Relaxed surfaces of NaSn4N3H12F12 (P1)

Miller indices refer to the conventional cell with roughly a = 7.8 Å, b = 8.3 Å, c = 7.9 Å, alpha = 115.4°, beta = 115.0°, gamma = 97.8°. A slab's termination, or an adsorbate's site, needn't be the most stable one. Unless it was free, the lattice is the bulk crystal's, which may come from another functional.

A (100) slab (48 F, 48 H, 12 N, 4 Na and 16 Sn atoms), relaxed in r2SCAN with the first 54 atoms held:
128
Lattice="8.2563 0 0 -1.591 14.3782 0 0 0 27.7423" pbc="T T F"
Sn 7.61 1.707 11.966
Sn 2.686 8.896 11.966
F 5.797 2.7 12.101
F 0.873 9.889 12.101
Na 3.631 2.021 12.189
H 1.983 5.684 12.235
Na 6.963 9.21 12.189
H 5.315 12.873 12.235
N 0.954 5.721 12.305
Sn 5.572 5.695 12.259
Sn 0.648 12.884 12.259
N 4.286 12.91 12.305
H 0.607 4.754 12.382
H 3.94 11.944 12.382
F 1.861 0.535 12.609
F 3.596 5.183 12.551
F 5.193 7.724 12.609
F -1.328 12.372 12.551
F 0.207 3.148 13.147
F 3.54 10.337 13.147
H 0.692 6.253 13.15
H 4.025 13.442 13.15
F 7.169 0.833 13.871
F 2.245 8.022 13.871
H 1.742 0.914 14.392
H 7.541 3.953 14.354
F -0.219 7.041 14.422
H 5.075 8.103 14.392
H 2.618 11.142 14.354
F 3.113 14.231 14.422
F 3.501 2.689 14.488
F 6.833 9.878 14.488
Sn 2.713 4.489 15.144
H 7.623 5.467 15.074
Sn 6.045 11.678 15.144
H 2.699 12.656 15.074
N 7.268 4.504 15.184
F 4.636 5.247 15.209
N 2.344 11.693 15.184
F -0.288 12.436 15.209
H 6.244 4.558 15.275
H 1.32 11.747 15.275
N 1.622 0.766 15.401
N 4.954 7.955 15.401
H 4.549 7.023 15.531
H -0.374 14.212 15.531
Sn 5.671 1.194 15.667
Sn 0.748 8.383 15.667
H 1.025 1.499 15.798
H 4.357 8.688 15.798
H 2.543 0.79 15.872
H 5.875 7.979 15.872
H 7.702 4.043 15.994
H 2.778 11.232 15.994
H 0.247 0.01 7.722
F 3.401 4.73 7.833
H 3.389 6.508 7.895
F 4.183 9.921 7.924
H 6.759 4.308 8.015
F 1.173 2.885 8.083
H 3.786 8.202 8.08
H 1.815 11.417 8.113
H 0.591 1.477 8.468
N 3.33 7.364 8.475
N 0.13 0.533 8.584
H 5.85 3.01 8.603
F 0.089 5.837 8.57
H 2.342 7.605 8.643
F 3.42 12.942 8.62
H 7.373 0.675 8.748
F 5.76 1.248 8.672
F 0.764 8.527 8.713
Sn 3.901 0.389 8.817
N 6.267 3.923 8.816
Sn 7.201 7.533 8.83
H 1.055 10.115 8.891
N 1.451 11.07 8.996
Sn 5.227 11.258 9.033
H 5.55 4.584 9.128
H -1.027 14.372 9.345
Sn 2.1 4.178 9.357
H 3.802 7.113 9.353
H 0.776 11.747 9.384
H 6.993 3.778 9.572
H 2.277 11.033 9.619
F 3.342 2.469 9.873
F 6.268 9.713 10.031
F 5.019 6.02 10.285
F 0.063 13.118 10.264
F 3.761 10.908 10.45
F -0.146 3.425 10.574
F 4.202 0.087 10.831
F -0.669 7.355 10.835
H 0.514 6.184 11.501
H 3.843 13.38 11.506
F 5.216 14.048 16.408
F 1.761 6.784 16.491
F 0.456 2.804 16.764
F 3.863 10.119 16.761
F 7.296 7.853 16.901
F 3.944 0.187 17.026
F 3.135 4.01 17.133
F 6.49 11.311 17.184
F 4.417 7.473 18.025
H 4.254 2.982 18.228
H -0.786 10.144 18.241
F -0.311 14.238 18.237
Na 5.899 13.307 18.301
Na 2.57 6.006 18.428
Sn 5.96 6.131 18.445
Sn 1.535 13.276 18.497
F 3.992 12.161 18.722
Sn 0.993 2.769 18.774
F 0.667 4.78 18.817
Sn 4.288 10.047 18.773
F 7.291 2.229 19.039
H 5.696 2.589 19.05
H 0.678 9.637 18.959
F 2.3 9.687 19.017
N 4.673 2.755 19.138
N -0.357 9.699 19.065
H -0.792 8.76 19.23
H 4.227 1.904 19.517
H 4.52 3.602 19.706
F 4.431 5.394 19.706
F 3.708 0.281 19.817
F 6.664 7.463 19.787
H -0.552 10.274 19.878

A (100) slab (24 F, 24 H, 6 N, 2 Na and 8 Sn atoms), relaxed in r2SCAN with the first 27 atoms held:
64
Lattice="7.924 0 0 -3.4724 7.4906 0 0 0 27.0215" pbc="T T F"
H -1.367 5.343 11.503
Sn 3.175 6.186 11.966
F 3.037 4.124 12.101
Na 4.564 2.444 12.189
H -1.539 6.899 12.235
Sn 0.414 2.66 12.259
N -1.14 5.95 12.305
H -0.117 6.042 12.382
F 1.709 1.082 12.551
F 6.656 1.463 12.609
F 1.509 6.355 13.147
H -1.512 5.489 13.15
F 4.153 6.153 13.871
H 6.362 1.196 14.392
F -1.845 4.33 14.422
H 1.166 5.179 14.354
F 4.012 2.045 14.488
Sn 2.711 0.573 15.144
H -0.242 4.616 15.074
F 1.214 1.999 15.209
N 0.781 4.699 15.184
H 1.163 3.748 15.275
N 6.547 1.149 15.401
H -0.361 1.174 15.531
Sn 4.455 4.643 15.667
H 6.133 0.299 15.798
H 6.138 1.975 15.872
H 0.478 0.458 7.753
F 2.429 1.261 7.892
F 1.612 7.435 8.092
H 6.769 0.068 8.191
N 7.78 0.03 8.443
H 2.319 2.777 8.504
H 3.053 4.305 8.609
F -0.276 4.608 8.626
H 4.582 6.53 8.578
F 4.793 4.861 8.707
H 1.361 4.17 8.805
Sn 6.122 3.274 8.869
N 2.282 3.723 8.949
H 0.007 0.56 9.309
Sn -0.045 7.44 9.253
H 2.431 3.616 9.95
F 4.183 1.683 10.179
F 0.396 2.044 10.339
F 1.502 5.992 10.63
F 6.124 3.735 10.919
H 1.017 5.284 15.994
F -2.555 6.273 16.507
F 1.726 6.682 16.91
F 6.158 3.434 17.097
F 2.919 1.177 17.259
H 3.364 2.548 18.26
Na -2.117 7.32 18.294
F -0.412 1.198 18.431
Sn -0.271 3.277 18.523
F -0.321 6.076 18.849
Sn 1.424 7.207 18.857
H 3.158 4.101 19.008
N 3.576 3.147 19.079
H 4.605 3.218 19.243
F 2.565 5.576 19.302
F 6.13 3.327 19.837
H 3.18 2.703 19.901

A (010) slab (24 F, 24 H, 6 N, 2 Na and 8 Sn atoms), relaxed in r2SCAN with the first 27 atoms held:
64
Lattice="7.7753 0 0 -3.4086 7.1534 0 0 0 28.0534" pbc="T T F"
H 3.44 3.81 11.733
H 4.8 5.865 11.681
N 2.415 3.735 11.827
N 4.422 6.818 11.801
Sn 3.602 0.302 11.912
Sn -1.104 3.183 11.938
H 2.007 4.673 11.942
H 3.397 6.757 11.918
F 1.833 6.391 12.529
F 4.776 1.945 12.626
H 0.419 0.1 12.659
H 2.193 3.187 12.673
F -1.304 4.164 13.748
F 0.297 0.675 14.305
F 1.962 2.828 14.338
F 3.157 0.1 14.711
H 6.442 1.085 14.885
Sn 3.866 4.845 14.882
H 4.859 0.585 15.162
Na -0.047 5.033 15.45
N 5.634 1.16 15.513
H 5.297 2.124 15.586
Sn 1.72 1.278 15.676
F 2.241 5.513 15.981
F 4.06 3.28 16.22
F -2.484 5.716 16.152
H 5.91 0.838 16.456
F 1.449 5.408 7.398
F 6.819 0.335 7.667
F 4.357 4.662 7.881
Sn 0.663 2.043 7.987
H -0.1 5.605 7.99
H -1.759 5.175 8.174
N -0.942 5.643 8.595
Sn 2.871 5.819 8.767
H -1.223 6.603 8.819
Na 4.568 2.71 9.018
F -0.873 2.856 9.089
F 2.168 3.044 9.236
F 1.021 0.652 9.496
H -0.713 5.182 9.485
F 4.482 0.716 10.092
H 2.075 3.325 10.936
H 0.321 0.207 10.959
F 5.032 4.13 11.073
F -0.21 5.036 11.243
F -0.294 3.265 16.915
F 0.434 6.832 17.49
H -2.452 6.168 17.827
H 3.564 2.739 17.857
F 6.441 0.807 18.088
H -1.01 6.768 18.341
N -1.991 6.605 18.646
N 3.305 2.537 18.838
Sn -1 2.977 18.785
Sn 1.862 6.12 18.764
H 0.957 0.341 18.891
H 2.277 2.426 18.935
H 3.779 1.674 19.199
F 0.122 4.791 19.277
F 0.729 2.037 19.353
H 3.593 3.329 19.404
H -1.957 5.975 19.441
F 4.377 0.355 19.975

A (01-1) slab (24 F, 24 H, 6 N, 2 Na and 8 Sn atoms), relaxed in r2SCAN with the first 28 atoms held:
64
Lattice="7.7753 0 0 -3.2182 7.4269 0 0 0 27.4907" pbc="T T F"
H -1.025 5.519 11.788
Sn 3.453 6.203 12.058
F 3.253 4.158 12.296
Na 4.51 2.255 12.47
Sn 0.647 2.852 12.506
H -1.158 7.067 12.544
N -0.803 6.101 12.611
F 6.798 1.584 12.718
H 0.222 6.16 12.716
F 2.073 1.35 12.843
F 1.83 6.541 13.298
H -1.212 5.646 13.44
F 4.391 6.198 14.051
H 1.582 5.444 14.643
H 7.059 0.221 14.843
F 4.305 2.116 14.806
F -1.386 4.462 14.817
H 6.007 1.517 15.089
H 0.179 4.893 15.383
Sn 2.868 0.783 15.542
N 6.782 0.978 15.492
F 1.446 2.279 15.491
N 1.204 4.979 15.484
H 1.568 4.021 15.569
H -0.185 1.588 15.656
Sn 4.751 4.639 16.034
H 1.451 5.559 16.298
H 6.445 0.551 16.36
H 0.665 0.629 7.971
F 2.554 1.331 7.986
F 1.923 7.424 8.294
H 6.796 0.258 8.406
H 2.488 2.904 8.488
N 0.03 0.216 8.662
H 3.266 4.403 8.725
F -0.05 4.836 8.652
H 1.561 4.324 8.774
H 4.838 6.647 8.801
F 4.928 4.977 8.922
N 2.45 3.831 8.963
Sn -1.483 3.432 9.085
Sn 3.488 0.094 9.449
H 0.19 0.744 9.527
H 2.493 3.66 9.965
F 4.344 1.822 10.321
F 0.77 2.231 10.586
F 1.76 5.953 10.814
F -1.393 3.957 11.099
F -2.2 6.303 16.925
F 2.043 6.898 17.305
F 6.258 3.477 17.422
F 3.228 1.495 17.548
H 3.522 2.788 18.583
Sn 0.001 3.336 18.801
F -0.31 1.287 18.898
Na -2.289 6.824 19
F 0.005 6.148 19.202
Sn 1.664 7.417 19.223
H 3.385 4.357 19.334
N 3.722 3.376 19.421
H 4.746 3.398 19.624
F 3.17 5.983 19.581
F -1.492 3.617 20.138
H 3.257 2.953 20.216

A (02-1) slab (36 F, 36 H, 9 N, 3 Na and 12 Sn atoms), relaxed in r2SCAN with the first 36 atoms held:
96
Lattice="7.7753 0 0 0.1904 12.0753 0 0 0 27.1405" pbc="T T F"
F 6.115 10.39 11.187
H 3.84 3.24 11.495
F 7.81 7.928 11.533
H 1.451 0.694 11.561
H 3.532 9.344 11.857
Sn 7.425 3.324 12.387
H 2.789 4.186 12.413
F 5.65 0.899 12.507
N 3.564 3.514 12.453
F 1.087 4.843 12.506
Sn 0.235 9.767 12.458
H 3.227 2.681 12.944
H 4.372 3.934 12.926
N 3.754 9.378 12.864
H 4.779 9.369 12.985
F 1.99 1.37 13.083
F 6.003 4.602 13.168
H 3.346 8.542 13.306
H 3.399 10.221 13.34
F 6.387 9.367 13.68
F 3.171 6.796 13.805
F 1.173 8.667 14.121
H 6.125 6.014 14.191
H 6.139 7.712 14.201
F 7.667 2.815 14.371
H 4.736 6.845 14.515
F 3.412 11.485 14.53
N 5.761 6.861 14.647
F 0.362 11.749 14.554
Na 5.659 0.37 14.716
Sn 1.532 6.274 14.919
Sn 1.796 0.849 15.075
F 2.706 4.518 15.271
F 4.402 2.055 15.617
H 6.008 6.897 15.646
H 0.622 9.442 15.579
H 7.049 9.6 7.358
H 6.479 3.332 7.804
F 1.703 2.15 8.347
Sn 2.987 8.95 8.413
N 6.905 9.58 8.361
H 0.144 2.836 8.53
Sn 3.043 3.781 8.532
H 6.653 8.613 8.637
H 6.088 10.187 8.615
N 6.925 3.104 8.686
F 1.422 7.611 8.676
H 7.782 9.867 8.821
F 4.626 10.79 8.945
F 5.694 7.297 9.003
H 6.445 2.29 9.116
F 1.646 10.317 9.239
H 6.878 3.928 9.318
F 6.265 0.722 9.772
F 1.546 4.244 9.803
H 1.524 1.276 9.95
F 4.014 2.614 9.921
F 3.883 5.406 10.113
H 1.594 11.718 10.2
F 3.4 8.449 10.375
H 0.101 0.625 10.517
F 6.743 5.197 10.467
Na 1.135 6.305 10.454
N 1.129 0.564 10.585
Sn 4.845 12.04 10.802
Sn 5.316 6.698 10.891
H 0.084 3.511 15.95
H 7.33 10.48 16.384
N 0.198 9.687 16.488
F 2.63 7.371 16.56
Sn 4.548 3.702 16.79
H 7.452 8.879 16.846
Sn 4.028 9.051 16.805
N 0.3 3.687 16.949
F 6.067 11.687 16.945
H 1.324 3.744 17.097
H 0.912 9.969 17.168
H 7.69 4.563 17.307
F 6.4 7.531 17.292
H 7.72 2.903 17.525
F 2.665 10.341 17.585
F 2.788 3.982 17.884
F 4.671 2.147 18.232
H 2.601 11.875 18.354
H 3.106 1.35 18.544
F 7.522 1.571 18.503
Na 2.819 6.146 18.604
H 1.397 1.093 18.669
F 0.365 5.959 18.692
F 4.087 8.205 18.659
N 2.345 0.71 18.843
Sn 6.093 0.136 18.925
F 7.924 11.009 18.933
F 5.13 5.616 19.013
Sn 6.497 7.075 19.32
H 2.437 0.532 19.838
